Relaxed point defects in TiWC2 (P63/mmc)

Each is one defect in a periodic cell, named by the atoms that it adds and removes. Nearby atoms may have rearranged, and its site needn't be the most stable one. Unless it was free, the lattice is the bulk crystal's, which may come from another functional.

One Ti vacancy (C48Ti23W24), relaxed in r2SCAN:
95
Lattice="0 0 10.2872 9.038 5.2181 0 -9.038 5.2181 0" pbc="T T T"
Ti -1.46 2.529 0
Ti 1.46 2.529 0
Ti -4.519 2.609 0
Ti 4.519 2.609 0
Ti -6.118 5.218 0
Ti -3.013 5.218 0
Ti 0 5.218 0
Ti 3.013 5.218 0
Ti 6.118 5.218 0
Ti -1.46 7.908 0
Ti 1.46 7.908 0
C -3.001 1.733 1.267
C 3.001 1.733 1.267
C 0 1.762 1.299
C -7.512 4.337 1.299
C -4.516 4.345 1.272
C 4.516 4.345 1.272
C 7.512 4.337 1.299
C -1.505 4.353 1.272
C 1.505 4.353 1.272
C -3.017 6.957 1.272
C 0 6.971 1.267
C 3.017 6.957 1.272
W -1.497 0.864 2.549
W 1.497 0.864 2.549
W 0 8.708 2.549
W -6.002 3.465 2.586
W -3.007 3.479 2.575
W 0 3.506 2.586
W 3.007 3.479 2.575
W 6.002 3.465 2.586
W -4.521 6.083 2.575
W -1.509 6.092 2.575
W 1.509 6.092 2.575
W 4.521 6.083 2.575
C -3.004 1.735 3.874
C 0 1.742 3.873
C 3.004 1.735 3.874
C -7.529 4.347 3.873
C -4.513 4.348 3.882
C 4.513 4.348 3.882
C 7.529 4.347 3.873
C -1.509 4.354 3.882
C 1.509 4.354 3.882
C -3.016 6.952 3.882
C 0 6.967 3.874
C 3.016 6.952 3.882
Ti 0 0 5.144
Ti -4.519 2.609 5.144
Ti -1.505 2.606 5.144
Ti 1.505 2.606 5.144
Ti 4.519 2.609 5.144
Ti -6.028 5.218 5.144
Ti -3.013 5.218 5.144
Ti 0 5.218 5.144
Ti 3.013 5.218 5.144
Ti 6.028 5.218 5.144
Ti -1.505 7.83 5.144
Ti 1.505 7.83 5.144
C -1.509 0.871 6.415
C 1.509 0.871 6.415
C -6.034 3.484 6.413
C -3.016 3.484 6.405
C 0 3.469 6.413
C 3.016 3.484 6.405
C 6.034 3.484 6.413
C -4.513 6.088 6.405
C -1.509 6.082 6.405
C 1.509 6.082 6.405
C 4.513 6.088 6.405
C 0 8.694 6.415
W 0 1.728 7.738
W -3.036 1.753 7.701
W 3.036 1.753 7.701
W -1.509 4.344 7.712
W 1.509 4.344 7.712
W -7.541 4.354 7.738
W -4.521 4.353 7.712
W 4.521 4.353 7.712
W 7.541 4.354 7.738
W 0 6.93 7.701
W -3.007 6.957 7.712
W 3.007 6.957 7.712
C -1.526 0.881 8.988
C 1.526 0.881 8.988
C -6.037 3.485 9.02
C -3.017 3.48 9.015
C 0 3.465 9.02
C 3.017 3.48 9.015
C 6.037 3.485 9.02
C -4.516 6.091 9.015
C -1.505 6.084 9.015
C 1.505 6.084 9.015
C 4.516 6.091 9.015
C 0 8.674 8.988
